Relaxed structures from a DFT study of cyclo[CCCHCHCH] adsorbed on Si-terminated C49-TiSi2(021) (axes a < c < b)

They can include metastable forms and reference structures, such as a clean host or a free molecule. Learned potentials proposed many of the starting structures, and made any amorphous part.

A slab (C5H3Si60Ti30), relaxed in rev-vdW-DF2 with the first 50 atoms held:
98
Lattice="11.7086 0 0 -1.6479 11.592 0 0 0 25" pbc="T T F"
Si 1.822 2.099 6
Si 10.859 4.418 6
Si 8.188 6.736 6
Si 5.517 9.055 6
Si 2.845 11.373 6
Si 8.806 2.053 6.371
Si 6.135 4.371 6.371
Si 3.464 6.689 6.371
Si 0.793 9.008 6.371
Si 9.83 11.326 6.371
Ti 7.108 0.096 7.026
Ti 4.437 2.414 7.026
Ti 1.766 4.732 7.026
Ti -0.906 7.051 7.026
Ti 8.132 9.369 7.026
Ti 11.299 2.226 7.299
Ti 8.627 4.544 7.299
Ti 5.956 6.863 7.299
Ti 3.285 9.181 7.299
Ti 0.614 11.499 7.299
Si 9.6 0.269 7.954
Si 6.929 2.587 7.954
Si 4.258 4.906 7.954
Si 1.586 7.224 7.954
Si -1.085 9.543 7.954
Si 4.876 0.222 8.325
Si 2.205 2.541 8.325
Si -0.466 4.859 8.325
Si 8.571 7.177 8.325
Si 5.9 9.496 8.325
Si 0.732 0.844 9.162
Si 9.77 3.162 9.162
Si 7.098 5.481 9.162
Si 4.427 7.799 9.162
Si 1.756 10.117 9.162
Si 7.717 0.797 9.533
Si 5.045 3.115 9.533
Si 2.374 5.434 9.533
Si -0.297 7.752 9.533
Si 8.74 10.07 9.533
Ti 3.347 1.158 10.188
Ti 0.676 3.477 10.188
Ti 9.713 5.795 10.188
Ti 7.042 8.114 10.188
Ti 4.371 10.432 10.188
Ti 10.209 0.97 10.46
Ti 7.538 3.289 10.46
Ti 4.866 5.607 10.46
Ti 2.195 7.926 10.46
Ti -0.476 10.244 10.46
Si 5.871 1.332 11.124
Si 3.164 3.681 11.124
Si 0.502 5.971 11.143
Si 9.537 8.291 11.137
Si 6.865 10.611 11.143
Si 1.099 1.295 11.477
Si 10.18 3.625 11.512
Si 7.516 5.962 11.508
Si 4.827 8.27 11.512
Si 2.151 10.544 11.477
Si 8.689 1.946 12.335
Si 6.057 4.281 12.339
Si 3.375 6.558 12.335
Si 0.688 8.868 12.322
Si 9.707 11.203 12.322
Si 3.915 1.813 12.612
Si 10.295 6.458 12.82
Si 7.616 8.783 12.82
Si 1.285 4.14 12.88
Si 4.942 11.129 12.879
Ti 0.542 11.417 13.244
Ti 8.591 4.487 13.327
Ti 5.905 6.818 13.327
Ti 11.255 2.172 13.367
Ti 3.238 9.13 13.367
Ti 1.128 6.677 13.62
Ti 10.156 9.003 13.616
Ti 7.475 11.33 13.62
Ti 6.392 2.098 13.663
Ti 3.849 4.305 13.663
Si 4.615 0.097 14.269
Si 2.118 2.264 14.27
Si -0.553 4.766 14.379
Si 8.486 7.079 14.371
Si 5.82 9.397 14.379
Si 8.869 2.16 14.643
Si 3.562 6.766 14.643
Si 0.87 9.11 14.641
Si 9.92 11.417 14.641
Si 6.284 4.542 14.66
C 4.733 1.605 15.404
C 3.595 2.593 15.404
C 5.524 1.916 16.541
C 3.792 3.419 16.542
H 6.411 1.366 16.852
H 3.123 4.221 16.854
C 4.966 3.022 17.213
H 5.377 3.495 18.104

A slab (C5H3Si60Ti30), relaxed in rev-vdW-DF2 with the first 50 atoms held:
98
Lattice="11.7086 0 0 -1.6479 11.592 0 0 0 25" pbc="T T F"
Si 1.822 2.099 6
Si 10.859 4.418 6
Si 8.188 6.736 6
Si 5.517 9.055 6
Si 2.845 11.373 6
Si 8.806 2.053 6.371
Si 6.135 4.371 6.371
Si 3.464 6.689 6.371
Si 0.793 9.008 6.371
Si 9.83 11.326 6.371
Ti 7.108 0.096 7.026
Ti 4.437 2.414 7.026
Ti 1.766 4.732 7.026
Ti -0.906 7.051 7.026
Ti 8.132 9.369 7.026
Ti 11.299 2.226 7.299
Ti 8.627 4.544 7.299
Ti 5.956 6.863 7.299
Ti 3.285 9.181 7.299
Ti 0.614 11.499 7.299
Si 9.6 0.269 7.954
Si 6.929 2.587 7.954
Si 4.258 4.906 7.954
Si 1.586 7.224 7.954
Si -1.085 9.543 7.954
Si 4.876 0.222 8.325
Si 2.205 2.541 8.325
Si -0.466 4.859 8.325
Si 8.571 7.177 8.325
Si 5.9 9.496 8.325
Si 0.732 0.844 9.162
Si 9.77 3.162 9.162
Si 7.098 5.481 9.162
Si 4.427 7.799 9.162
Si 1.756 10.117 9.162
Si 7.717 0.797 9.533
Si 5.045 3.115 9.533
Si 2.374 5.434 9.533
Si -0.297 7.752 9.533
Si 8.74 10.07 9.533
Ti 3.347 1.158 10.188
Ti 0.676 3.477 10.188
Ti 9.713 5.795 10.188
Ti 7.042 8.114 10.188
Ti 4.371 10.432 10.188
Ti 10.209 0.97 10.46
Ti 7.538 3.289 10.46
Ti 4.866 5.607 10.46
Ti 2.195 7.926 10.46
Ti -0.476 10.244 10.46
Si 5.865 1.328 11.119
Si 3.16 3.675 11.119
Si 0.502 5.972 11.142
Si 9.537 8.29 11.136
Si 6.866 10.611 11.142
Si 1.108 1.296 11.479
Si 10.19 3.624 11.505
Si 7.505 5.949 11.528
Si 4.825 8.28 11.505
Si 2.15 10.553 11.479
Si 8.708 1.942 12.314
Si 3.369 6.576 12.314
Si 0.692 8.876 12.321
Si 9.714 11.208 12.32
Si 6.046 4.268 12.416
Si 3.924 1.823 12.618
Si 10.302 6.469 12.81
Si 7.626 8.791 12.81
Si 1.275 4.148 12.858
Si 4.951 11.12 12.858
Ti 8.635 4.485 13.342
Ti 5.896 6.862 13.342
Ti 0.546 11.422 13.262
Ti 11.26 2.181 13.365
Ti 3.245 9.137 13.365
Ti 6.448 2.046 13.565
Ti 3.79 4.353 13.565
Ti 1.14 6.684 13.606
Ti 10.159 9.007 13.611
Ti 7.481 11.343 13.606
Si 4.619 0.102 14.275
Si 2.122 2.269 14.274
Si -0.541 4.788 14.372
Si 8.504 7.1 14.389
Si 5.84 9.412 14.372
Si 8.894 2.186 14.619
Si 3.585 6.795 14.619
Si 0.871 9.105 14.636
Si 9.915 11.418 14.636
Si 6.461 4.747 14.792
C 4.8 1.681 15.312
C 3.658 2.671 15.312
C 5.881 2.286 15.963
C 4.105 3.827 15.962
C 5.556 3.705 16.289
H 6.749 1.767 16.362
H 3.469 4.614 16.359
H 5.909 4.113 17.245

A slab (C5H3Si60Ti30), relaxed in rev-vdW-DF2 with the first 50 atoms held:
98
Lattice="11.7086 0 0 -1.6479 11.592 0 0 0 25" pbc="T T F"
Si 1.822 2.099 6
Si 10.859 4.418 6
Si 8.188 6.736 6
Si 5.517 9.055 6
Si 2.845 11.373 6
Si 8.806 2.053 6.371
Si 6.135 4.371 6.371
Si 3.464 6.689 6.371
Si 0.793 9.008 6.371
Si 9.83 11.326 6.371
Ti 7.108 0.096 7.026
Ti 4.437 2.414 7.026
Ti 1.766 4.732 7.026
Ti -0.906 7.051 7.026
Ti 8.132 9.369 7.026
Ti 11.299 2.226 7.299
Ti 8.627 4.544 7.299
Ti 5.956 6.863 7.299
Ti 3.285 9.181 7.299
Ti 0.614 11.499 7.299
Si 9.6 0.269 7.954
Si 6.929 2.587 7.954
Si 4.258 4.906 7.954
Si 1.586 7.224 7.954
Si -1.085 9.543 7.954
Si 4.876 0.222 8.325
Si 2.205 2.541 8.325
Si -0.466 4.859 8.325
Si 8.571 7.177 8.325
Si 5.9 9.496 8.325
Si 0.732 0.844 9.162
Si 9.77 3.162 9.162
Si 7.098 5.481 9.162
Si 4.427 7.799 9.162
Si 1.756 10.117 9.162
Si 7.717 0.797 9.533
Si 5.045 3.115 9.533
Si 2.374 5.434 9.533
Si -0.297 7.752 9.533
Si 8.74 10.07 9.533
Ti 3.347 1.158 10.188
Ti 0.676 3.477 10.188
Ti 9.713 5.795 10.188
Ti 7.042 8.114 10.188
Ti 4.371 10.432 10.188
Ti 10.209 0.97 10.46
Ti 7.538 3.289 10.46
Ti 4.866 5.607 10.46
Ti 2.195 7.926 10.46
Ti -0.476 10.244 10.46
Si 5.866 1.329 11.12
Si 3.161 3.666 11.097
Si 0.5 5.975 11.14
Si 9.539 8.29 11.139
Si 6.867 10.61 11.136
Si 1.118 1.297 11.497
Si 10.178 3.628 11.527
Si 7.516 5.96 11.535
Si 4.851 8.287 11.508
Si 2.169 10.588 11.512
Si 8.693 1.952 12.346
Si 6.054 4.262 12.318
Si 3.379 6.608 12.319
Si 0.697 8.893 12.319
Si 9.726 11.215 12.336
Si 3.936 1.8 12.659
Si 1.284 4.154 12.839
Si 10.286 6.456 12.829
Si 7.622 8.785 12.816
Si 4.95 11.1 12.808
Ti 5.894 6.836 13.35
Ti 3.241 9.123 13.322
Ti 0.577 11.439 13.34
Ti 11.275 2.186 13.388
Ti 8.57 4.48 13.375
Ti 3.833 4.365 13.511
Ti 6.356 2.08 13.644
Ti 1.132 6.681 13.61
Ti 10.158 9.007 13.612
Ti 7.478 11.333 13.617
Si 4.763 0.093 14.31
Si 2.225 2.362 14.315
Si -0.538 4.758 14.371
Si 8.496 7.108 14.393
Si 5.815 9.409 14.363
Si 3.548 6.773 14.639
Si 0.878 9.095 14.635
Si 8.844 2.156 14.659
Si 6.254 4.641 14.739
Si 9.906 11.413 14.658
C 5.005 3.015 15.189
C 3.563 3.168 15.418
C 5.65 3.647 16.405
C 3.379 3.835 16.684
H 6.604 3.278 16.795
H 2.403 4.079 17.104
C 4.595 4.099 17.275
H 4.749 4.563 18.248

A slab (C5H3Si60Ti30), relaxed in rev-vdW-DF2 with the first 50 atoms held:
98
Lattice="11.7086 0 0 -1.6479 11.592 0 0 0 25" pbc="T T F"
Si 1.822 2.099 6
Si 10.859 4.418 6
Si 8.188 6.736 6
Si 5.517 9.055 6
Si 2.845 11.373 6
Si 8.806 2.053 6.371
Si 6.135 4.371 6.371
Si 3.464 6.689 6.371
Si 0.793 9.008 6.371
Si 9.83 11.326 6.371
Ti 7.108 0.096 7.026
Ti 4.437 2.414 7.026
Ti 1.766 4.732 7.026
Ti -0.906 7.051 7.026
Ti 8.132 9.369 7.026
Ti 11.299 2.226 7.299
Ti 8.627 4.544 7.299
Ti 5.956 6.863 7.299
Ti 3.285 9.181 7.299
Ti 0.614 11.499 7.299
Si 9.6 0.269 7.954
Si 6.929 2.587 7.954
Si 4.258 4.906 7.954
Si 1.586 7.224 7.954
Si -1.085 9.543 7.954
Si 4.876 0.222 8.325
Si 2.205 2.541 8.325
Si -0.466 4.859 8.325
Si 8.571 7.177 8.325
Si 5.9 9.496 8.325
Si 0.732 0.844 9.162
Si 9.77 3.162 9.162
Si 7.098 5.481 9.162
Si 4.427 7.799 9.162
Si 1.756 10.117 9.162
Si 7.717 0.797 9.533
Si 5.045 3.115 9.533
Si 2.374 5.434 9.533
Si -0.297 7.752 9.533
Si 8.74 10.07 9.533
Ti 3.347 1.158 10.188
Ti 0.676 3.477 10.188
Ti 9.713 5.795 10.188
Ti 7.042 8.114 10.188
Ti 4.371 10.432 10.188
Ti 10.209 0.97 10.46
Ti 7.538 3.289 10.46
Ti 4.866 5.607 10.46
Ti 2.195 7.926 10.46
Ti -0.476 10.244 10.46
Si 5.848 1.333 11.134
Si 3.166 3.672 11.126
Si 0.493 5.969 11.117
Si 9.553 8.298 11.148
Si 6.858 10.607 11.169
Si 1.144 1.321 11.512
Si 10.189 3.643 11.517
Si 7.52 5.951 11.502
Si 4.83 8.255 11.489
Si 2.16 10.596 11.502
Si 8.711 1.942 12.318
Si 6.034 4.256 12.315
Si 9.743 11.203 12.327
Si 3.374 6.604 12.351
Si 0.738 8.919 12.389
Si 3.913 1.89 12.737
Si 1.256 4.131 12.801
Si 10.28 6.457 12.82
Si 7.681 8.772 12.835
Si 4.938 11.115 12.878
Ti 11.252 2.17 13.335
Ti 8.575 4.482 13.326
Ti 5.946 6.798 13.28
Ti 3.243 9.131 13.296
Ti 0.586 11.478 13.332
Ti 1.087 6.645 13.524
Ti 6.451 2.067 13.61
Ti 3.783 4.408 13.604
Ti 7.514 11.337 13.61
Ti 10.215 8.995 13.652
Si 4.703 0.238 14.302
Si -0.545 4.744 14.341
Si 5.791 9.356 14.316
Si 2.155 2.44 14.352
Si 8.487 7.07 14.375
Si 8.886 2.147 14.627
Si 6.214 4.489 14.627
Si 9.939 11.43 14.641
Si 3.416 6.764 14.733
Si 0.977 8.936 14.811
C 3.696 8.424 15.544
C 2.603 9.312 15.726
C 4.927 9.056 16.138
C 3.093 10.427 16.55
H 5.643 8.42 16.676
C 4.428 10.251 16.822
H 2.462 11.212 16.965
H 5.05 10.921 17.417

A slab (C5H3Si60Ti30), relaxed in rev-vdW-DF2 with the first 50 atoms held:
98
Lattice="11.7086 0 0 -1.6479 11.592 0 0 0 25" pbc="T T F"
Si 1.822 2.099 6
Si 10.859 4.418 6
Si 8.188 6.736 6
Si 5.517 9.055 6
Si 2.845 11.373 6
Si 8.806 2.053 6.371
Si 6.135 4.371 6.371
Si 3.464 6.689 6.371
Si 0.793 9.008 6.371
Si 9.83 11.326 6.371
Ti 7.108 0.096 7.026
Ti 4.437 2.414 7.026
Ti 1.766 4.732 7.026
Ti -0.906 7.051 7.026
Ti 8.132 9.369 7.026
Ti 11.299 2.226 7.299
Ti 8.627 4.544 7.299
Ti 5.956 6.863 7.299
Ti 3.285 9.181 7.299
Ti 0.614 11.499 7.299
Si 9.6 0.269 7.954
Si 6.929 2.587 7.954
Si 4.258 4.906 7.954
Si 1.586 7.224 7.954
Si -1.085 9.543 7.954
Si 4.876 0.222 8.325
Si 2.205 2.541 8.325
Si -0.466 4.859 8.325
Si 8.571 7.177 8.325
Si 5.9 9.496 8.325
Si 0.732 0.844 9.162
Si 9.77 3.162 9.162
Si 7.098 5.481 9.162
Si 4.427 7.799 9.162
Si 1.756 10.117 9.162
Si 7.717 0.797 9.533
Si 5.045 3.115 9.533
Si 2.374 5.434 9.533
Si -0.297 7.752 9.533
Si 8.74 10.07 9.533
Ti 3.347 1.158 10.188
Ti 0.676 3.477 10.188
Ti 9.713 5.795 10.188
Ti 7.042 8.114 10.188
Ti 4.371 10.432 10.188
Ti 10.209 0.97 10.46
Ti 7.538 3.289 10.46
Ti 4.866 5.607 10.46
Ti 2.195 7.926 10.46
Ti -0.476 10.244 10.46
Si 5.836 1.332 11.118
Si 3.186 3.661 11.149
Si 9.542 8.289 11.134
Si 6.86 10.628 11.126
Si 0.492 5.97 11.168
Si 1.154 1.315 11.503
Si 10.172 3.618 11.489
Si 7.502 5.959 11.501
Si 4.839 8.277 11.511
Si 2.175 10.598 11.517
Si 3.377 6.566 12.326
Si 0.697 8.898 12.318
Si 9.729 11.212 12.316
Si 8.716 1.969 12.353
Si 6.079 4.282 12.388
Si 7.608 8.847 12.736
Si 3.914 1.82 12.82
Si 1.314 4.136 12.835
Si 4.951 11.086 12.803
Si 10.282 6.478 12.878
Ti 11.288 2.163 13.282
Ti 8.584 4.496 13.296
Ti 5.928 6.842 13.33
Ti 3.238 9.126 13.335
Ti 0.561 11.438 13.326
Ti 6.43 2.008 13.524
Ti 1.148 6.7 13.61
Ti 10.146 9.023 13.609
Ti 7.477 11.366 13.605
Ti 3.848 4.359 13.651
Si 4.797 0.108 14.341
Si -0.577 4.719 14.318
Si 8.398 7.193 14.299
Si 2.119 2.433 14.374
Si 5.851 9.395 14.352
Si 3.573 6.793 14.641
Si 0.871 9.101 14.628
Si 9.909 11.445 14.628
Si 8.761 2.134 14.735
Si 6.314 4.298 14.808
C 9.033 3.796 15.548
C 7.937 4.682 15.723
C 10.26 4.438 16.14
C 8.421 5.805 16.538
H 10.976 3.809 16.686
C 9.757 5.637 16.812
H 7.786 6.59 16.95
H 10.376 6.314 17.401
